Relaxed structures from a DFT study of SiIOCH(CH2N(CH3)2)(CH3) adsorbed on Ni-terminated δ-Ni2Si(100) (axes b < a < c)

They can include metastable forms and reference structures, such as a clean host or a free molecule. Learned potentials proposed many of the starting structures, and made any amorphous part.

A slab (C5H12INNi48OSi25), relaxed in rev-vdW-DF2 with the first 32 atoms held:
93
Lattice="10.2355 0 0 -0.551 10.2207 0 0 0 25" pbc="T T F"
Ni 0.311 1.679 6
Ni 7.85 4.234 6
Ni 5.154 6.789 6
Ni 2.457 9.344 6
Ni 4.737 0.949 6.646
Ni 2.041 3.504 6.646
Ni 9.58 6.059 6.646
Ni 6.883 8.614 6.646
Si 9.008 0.055 6.872
Si 6.311 2.61 6.872
Si 3.615 5.165 6.872
Si 0.918 7.72 6.872
Si 2.542 1.332 7.232
Si -0.155 3.887 7.232
Si 7.384 6.443 7.232
Si 4.687 8.998 7.232
Ni 8.507 2.226 7.459
Ni 5.81 4.782 7.459
Ni 3.114 7.337 7.459
Ni 0.417 9.892 7.459
Ni 6.777 0.401 8.104
Ni 4.081 2.956 8.104
Ni 1.384 5.511 8.104
Ni 8.923 8.067 8.104
Ni 0.762 2.154 8.508
Ni 8.3 4.709 8.508
Ni 5.604 7.264 8.508
Ni 2.907 9.819 8.508
Ni 9.268 0.329 9.154
Ni 6.571 2.884 9.154
Ni 3.874 5.439 9.154
Ni 1.178 7.994 9.154
Si 2.299 3.769 9.332
Si 9.824 6.32 9.311
Si 5.003 1.216 9.365
Si 7.13 8.891 9.361
Si 3.367 7.607 9.742
Si 0.658 10.155 9.749
Si 8.75 2.469 9.79
Si 6.039 5.024 9.79
Ni 2.783 1.582 9.933
Ni 0.087 4.133 9.944
Ni 7.613 6.698 9.942
Ni 4.927 9.251 9.976
Ni 7.199 0.854 10.531
Ni 1.864 5.962 10.49
Ni 4.508 3.363 10.593
Ni 9.325 8.601 10.565
Ni 7.903 4.275 11.031
Ni 2.452 9.368 11.036
Ni 0.351 1.627 11.09
Ni 5.135 6.839 11.056
Ni 9.548 6.032 11.537
Ni 4.693 0.922 11.607
Ni 2.007 3.488 11.565
Ni 6.881 8.576 11.612
Si 0.864 7.693 11.819
Si 3.573 5.103 12.091
Ni 8.472 2.207 12.229
Si 6.227 2.542 12.227
Ni 5.819 4.773 12.202
Si 8.413 10.214 12.21
Si 2.53 1.346 12.254
Si -0.176 3.866 12.3
Si 7.394 6.443 12.296
Si 4.667 8.973 12.33
Ni 3.066 7.335 12.376
Ni 0.444 9.864 12.515
Ni 1.337 5.522 12.836
Ni 6.754 0.369 12.875
Ni 4.052 3.003 13.031
Ni 8.971 8.03 12.964
Si 2.102 6.913 14.332
H 4.478 5.609 14.677
I 0.244 8.837 15.008
H 3.833 0.878 15.069
N 4.075 2.984 15.127
H 2.313 1.804 15.246
H 5.92 1.962 15.204
H 6.065 3.731 15.247
H 2.353 4.15 15.348
C 3.366 1.747 15.551
C 5.474 2.882 15.609
C 3.979 5.527 15.664
O 2.888 6.496 15.732
C 3.36 4.122 15.792
H 5.295 6.955 16.589
H 3.422 1.634 16.651
H 5.499 2.842 16.715
H 5.825 5.27 16.796
C 4.947 5.927 16.765
H 3.252 3.877 16.869
H 4.443 5.891 17.742

A slab (C5H12INNi48OSi25), relaxed in rev-vdW-DF2 with the first 32 atoms held:
93
Lattice="10.2355 0 0 -0.551 10.2207 0 0 0 25" pbc="T T F"
Ni 0.311 1.679 6
Ni 7.85 4.234 6
Ni 5.154 6.789 6
Ni 2.457 9.344 6
Ni 4.737 0.949 6.646
Ni 2.041 3.504 6.646
Ni 9.58 6.059 6.646
Ni 6.883 8.614 6.646
Si 9.008 0.055 6.872
Si 6.311 2.61 6.872
Si 3.615 5.165 6.872
Si 0.918 7.72 6.872
Si 2.542 1.332 7.232
Si -0.155 3.887 7.232
Si 7.384 6.443 7.232
Si 4.687 8.998 7.232
Ni 8.507 2.226 7.459
Ni 5.81 4.782 7.459
Ni 3.114 7.337 7.459
Ni 0.417 9.892 7.459
Ni 6.777 0.401 8.104
Ni 4.081 2.956 8.104
Ni 1.384 5.511 8.104
Ni 8.923 8.067 8.104
Ni 0.762 2.154 8.508
Ni 8.3 4.709 8.508
Ni 5.604 7.264 8.508
Ni 2.907 9.819 8.508
Ni 9.268 0.329 9.154
Ni 6.571 2.884 9.154
Ni 3.874 5.439 9.154
Ni 1.178 7.994 9.154
Si 2.296 3.771 9.319
Si 9.823 6.324 9.313
Si 5.006 1.212 9.352
Si 7.13 8.889 9.371
Si 3.368 7.605 9.732
Si 8.741 2.473 9.783
Si 6.033 5.023 9.795
Si 0.643 10.142 9.787
Ni 2.784 1.578 9.913
Ni 0.089 4.142 9.933
Ni 7.602 6.687 9.951
Ni 4.93 9.246 9.976
Ni 7.206 0.846 10.535
Ni 1.868 5.981 10.497
Ni 4.51 3.362 10.595
Ni 9.289 8.547 10.558
Ni 0.351 1.733 11.044
Ni 7.903 4.271 11.039
Ni 2.505 9.344 11.042
Ni 5.099 6.839 11.079
Ni 2.032 3.5 11.547
Ni 9.558 6.027 11.538
Ni 4.704 0.929 11.59
Ni 6.871 8.562 11.626
Si 0.869 7.69 11.868
Si 3.582 5.114 12.108
Si 2.545 1.36 12.226
Ni 8.479 2.194 12.229
Si 6.236 2.547 12.221
Ni 5.824 4.776 12.208
Ni 0.416 9.904 12.234
Si -0.17 3.861 12.29
Si 7.411 6.442 12.309
Si 4.657 8.97 12.332
Si 8.386 10.197 12.254
Ni 3.044 7.335 12.474
Ni 1.348 5.494 12.828
Ni 6.738 0.371 12.879
Ni 4.055 2.99 13.031
Ni 9.011 8.045 12.977
Si 2.03 6.837 14.409
H 4.403 5.522 14.719
H 3.844 0.775 15.005
N 4.055 2.884 15.12
H 2.308 1.672 15.201
H 5.912 1.883 15.189
H 6.035 3.652 15.277
I -0.018 8.261 15.303
H 2.312 4.012 15.363
C 3.362 1.625 15.507
C 5.451 2.787 15.613
C 3.91 5.412 15.706
C 3.318 3.993 15.808
O 2.796 6.347 15.797
H 3.415 1.484 16.604
H 5.466 2.72 16.717
H 5.2 6.848 16.654
H 5.766 5.172 16.824
C 4.874 5.81 16.811
H 3.214 3.726 16.879
H 4.376 5.743 17.789

A slab (C5H12INNi48OSi25), relaxed in rev-vdW-DF2 with the first 32 atoms held:
93
Lattice="10.2355 0 0 -0.551 10.2207 0 0 0 25" pbc="T T F"
Ni 0.311 1.679 6
Ni 7.85 4.234 6
Ni 5.154 6.789 6
Ni 2.457 9.344 6
Ni 4.737 0.949 6.646
Ni 2.041 3.504 6.646
Ni 9.58 6.059 6.646
Ni 6.883 8.614 6.646
Si 9.008 0.055 6.872
Si 6.311 2.61 6.872
Si 3.615 5.165 6.872
Si 0.918 7.72 6.872
Si 2.542 1.332 7.232
Si -0.155 3.887 7.232
Si 7.384 6.443 7.232
Si 4.687 8.998 7.232
Ni 8.507 2.226 7.459
Ni 5.81 4.782 7.459
Ni 3.114 7.337 7.459
Ni 0.417 9.892 7.459
Ni 6.777 0.401 8.104
Ni 4.081 2.956 8.104
Ni 1.384 5.511 8.104
Ni 8.923 8.067 8.104
Ni 0.762 2.154 8.508
Ni 8.3 4.709 8.508
Ni 5.604 7.264 8.508
Ni 2.907 9.819 8.508
Ni 9.268 0.329 9.154
Ni 6.571 2.884 9.154
Ni 3.874 5.439 9.154
Ni 1.178 7.994 9.154
Si 2.296 3.763 9.335
Si 9.841 6.331 9.33
Si 7.139 8.897 9.328
Si 4.997 1.219 9.354
Si 6.056 5.041 9.739
Si 3.343 7.607 9.746
Si 8.753 2.465 9.789
Si 0.64 10.12 9.805
Ni 0.092 4.139 9.934
Ni 7.63 6.703 9.89
Ni 4.918 9.258 9.932
Ni 2.779 1.567 9.952
Ni 7.209 0.842 10.524
Ni 4.538 3.385 10.534
Ni 1.793 6.039 10.57
Ni 9.312 8.504 10.632
Ni 0.388 1.728 11.04
Ni 7.861 4.247 11.049
Ni 5.118 6.844 11.028
Ni 2.496 9.324 11.078
Ni 6.84 8.592 11.549
Ni 4.7 0.966 11.599
Ni 2.047 3.473 11.579
Ni 9.572 6.015 11.565
Si 3.542 5.154 11.877
Ni 8.532 2.162 12.224
Si 6.3 2.551 12.169
Ni 5.76 4.795 12.236
Si 7.348 6.421 12.154
Si 0.814 7.658 12.216
Ni 0.397 9.884 12.246
Si 2.557 1.349 12.334
Si -0.138 3.873 12.276
Si 4.651 9.005 12.258
Si 8.387 10.143 12.311
Ni 3.091 7.338 12.508
Ni 6.743 0.383 12.87
Ni 4.129 3.031 12.991
Ni 1.397 5.486 12.972
Ni 8.816 7.925 13.059
H 7.89 5.021 14.102
Si 5.119 4.568 14.345
H 6.184 7.559 14.775
I 2.887 6.428 14.964
H 6.825 9.21 14.981
N 8.288 7.681 15.084
C 7.71 5.1 15.187
C 6.906 8.168 15.328
O 6.269 5.141 15.415
H 9.106 9.609 15.41
H 7.763 2.959 15.452
H 9.523 6.085 15.634
H 0.023 8.263 15.634
H 9.34 3.75 15.674
C 8.452 6.329 15.722
C 9.224 8.591 15.802
C 8.261 3.85 15.863
H 6.673 8.118 16.408
H 8.215 6.442 16.799
H 8.084 3.884 16.95
H 9.007 8.586 16.888

A slab (C5H12INNi48OSi25), relaxed in rev-vdW-DF2 with the first 32 atoms held:
93
Lattice="10.2355 0 0 -0.551 10.2207 0 0 0 25" pbc="T T F"
Ni 0.311 1.679 6
Ni 7.85 4.234 6
Ni 5.154 6.789 6
Ni 2.457 9.344 6
Ni 4.737 0.949 6.646
Ni 2.041 3.504 6.646
Ni 9.58 6.059 6.646
Ni 6.883 8.614 6.646
Si 9.008 0.055 6.872
Si 6.311 2.61 6.872
Si 3.615 5.165 6.872
Si 0.918 7.72 6.872
Si 2.542 1.332 7.232
Si -0.155 3.887 7.232
Si 7.384 6.443 7.232
Si 4.687 8.998 7.232
Ni 8.507 2.226 7.459
Ni 5.81 4.782 7.459
Ni 3.114 7.337 7.459
Ni 0.417 9.892 7.459
Ni 6.777 0.401 8.104
Ni 4.081 2.956 8.104
Ni 1.384 5.511 8.104
Ni 8.923 8.067 8.104
Ni 0.762 2.154 8.508
Ni 8.3 4.709 8.508
Ni 5.604 7.264 8.508
Ni 2.907 9.819 8.508
Ni 9.268 0.329 9.154
Ni 6.571 2.884 9.154
Ni 3.874 5.439 9.154
Ni 1.178 7.994 9.154
Si 5.003 1.219 9.343
Si 2.302 3.773 9.304
Si 9.828 6.337 9.321
Si 7.146 8.887 9.35
Si 6.059 5.049 9.739
Si 0.675 10.165 9.691
Si 8.749 2.464 9.792
Si 3.34 7.592 9.796
Ni 2.792 1.591 9.925
Ni 0.084 4.13 9.923
Ni 7.638 6.714 9.944
Ni 4.917 9.239 9.94
Ni 7.206 0.822 10.516
Ni 1.773 5.958 10.521
Ni 4.559 3.434 10.592
Ni 9.433 8.638 10.632
Ni 0.352 1.546 11.098
Ni 7.795 4.271 11.064
Ni 5.193 6.766 11.059
Ni 2.354 9.379 11.086
Ni 1.988 3.433 11.541
Ni 9.559 6.051 11.55
Ni 4.692 0.91 11.575
Ni 6.855 8.581 11.578
Si 3.58 5.16 11.946
Si 6.258 2.531 12.083
Si 2.514 1.259 12.231
Ni 8.485 2.185 12.194
Si 9.987 3.9 12.21
Ni 3.064 7.328 12.226
Si 0.836 7.702 12.16
Si 8.422 10.185 12.248
Si 7.343 6.399 12.272
Si 4.663 8.97 12.278
Ni 5.77 4.75 12.527
Ni 0.415 9.888 12.838
Ni 6.749 0.364 12.865
Ni 1.355 5.444 12.896
Ni 8.854 7.992 12.913
Ni 3.959 2.943 12.986
Si 2.094 3.691 13.983
H 10.058 2.011 14.133
H 2.63 9.294 14.78
N 0.598 9.861 14.942
I 5.181 4.043 14.976
H 0.869 7.752 15.038
H 2.918 0.822 15.076
H 9.391 8.294 15.104
C 0.203 2.051 15.171
O 1.5 2.685 15.164
C 2.026 10.033 15.325
C 0.19 8.517 15.435
H 9.495 0.228 15.639
H 9.401 3.887 15.615
C 0.289 0.622 15.681
H 8.464 2.424 15.993
C 9.472 2.866 16.018
H 2.142 9.87 16.413
H 0.219 8.491 16.542
H 0.611 0.62 16.742
H 9.819 2.922 17.061

A slab (C5H12INNi48OSi25), relaxed in rev-vdW-DF2 with the first 32 atoms held:
93
Lattice="10.2355 0 0 -0.551 10.2207 0 0 0 25" pbc="T T F"
Ni 0.311 1.679 6
Ni 7.85 4.234 6
Ni 5.154 6.789 6
Ni 2.457 9.344 6
Ni 4.737 0.949 6.646
Ni 2.041 3.504 6.646
Ni 9.58 6.059 6.646
Ni 6.883 8.614 6.646
Si 9.008 0.055 6.872
Si 6.311 2.61 6.872
Si 3.615 5.165 6.872
Si 0.918 7.72 6.872
Si 2.542 1.332 7.232
Si -0.155 3.887 7.232
Si 7.384 6.443 7.232
Si 4.687 8.998 7.232
Ni 8.507 2.226 7.459
Ni 5.81 4.782 7.459
Ni 3.114 7.337 7.459
Ni 0.417 9.892 7.459
Ni 6.777 0.401 8.104
Ni 4.081 2.956 8.104
Ni 1.384 5.511 8.104
Ni 8.923 8.067 8.104
Ni 0.762 2.154 8.508
Ni 8.3 4.709 8.508
Ni 5.604 7.264 8.508
Ni 2.907 9.819 8.508
Ni 9.268 0.329 9.154
Ni 6.571 2.884 9.154
Ni 3.874 5.439 9.154
Ni 1.178 7.994 9.154
Si 9.825 6.328 9.25
Si 5.005 1.214 9.339
Si 2.305 3.778 9.346
Si 7.134 8.892 9.37
Si 3.362 7.593 9.744
Si 8.741 2.468 9.788
Si 6.029 5.013 9.796
Si 0.637 10.142 9.776
Ni 2.783 1.585 9.904
Ni 0.096 4.146 9.894
Ni 7.603 6.685 9.919
Ni 4.932 9.243 9.954
Ni 7.211 0.837 10.534
Ni 4.487 3.375 10.606
Ni 1.887 5.965 10.59
Ni 9.279 8.544 10.563
Ni 0.368 1.75 11.028
Ni 2.504 9.373 11.02
Ni 7.887 4.252 11.076
Ni 5.136 6.826 11.053
Ni 9.577 6.026 11.445
Ni 4.716 0.924 11.566
Ni 2.013 3.526 11.604
Ni 6.895 8.557 11.627
Si 0.89 7.727 11.849
Si 2.544 1.353 12.203
Ni 8.499 2.153 12.241
Si 6.258 2.545 12.185
Si -0.193 3.851 12.203
Ni 5.793 4.762 12.235
Si 3.553 5.092 12.197
Si 7.387 6.406 12.239
Ni 0.395 9.91 12.203
Si 4.697 8.985 12.292
Ni 3.103 7.362 12.405
Si 8.393 10.142 12.373
Ni 6.746 0.372 12.887
Ni 4.074 2.919 13.039
Ni 1.256 5.547 12.988
Ni 9.029 7.916 12.965
Si 2.652 6.708 14.379
H 4.897 5.023 14.823
H 3.682 0.498 14.862
H 5.868 1.362 15.031
I -0.165 6.684 15.006
H 2.259 1.548 15.146
N 4.129 2.558 15.104
H 6.184 3.093 15.287
C 3.305 1.362 15.425
H 2.538 3.85 15.507
C 5.513 2.268 15.55
O 3.354 6.097 15.735
C 4.33 5.021 15.776
C 3.559 3.695 15.884
H 3.36 1.145 16.509
H 5.536 2.091 16.643
H 5.764 6.284 16.773
H 3.489 3.393 16.949
C 5.256 5.324 16.94
H 6.021 4.545 17.054
H 4.68 5.389 17.875
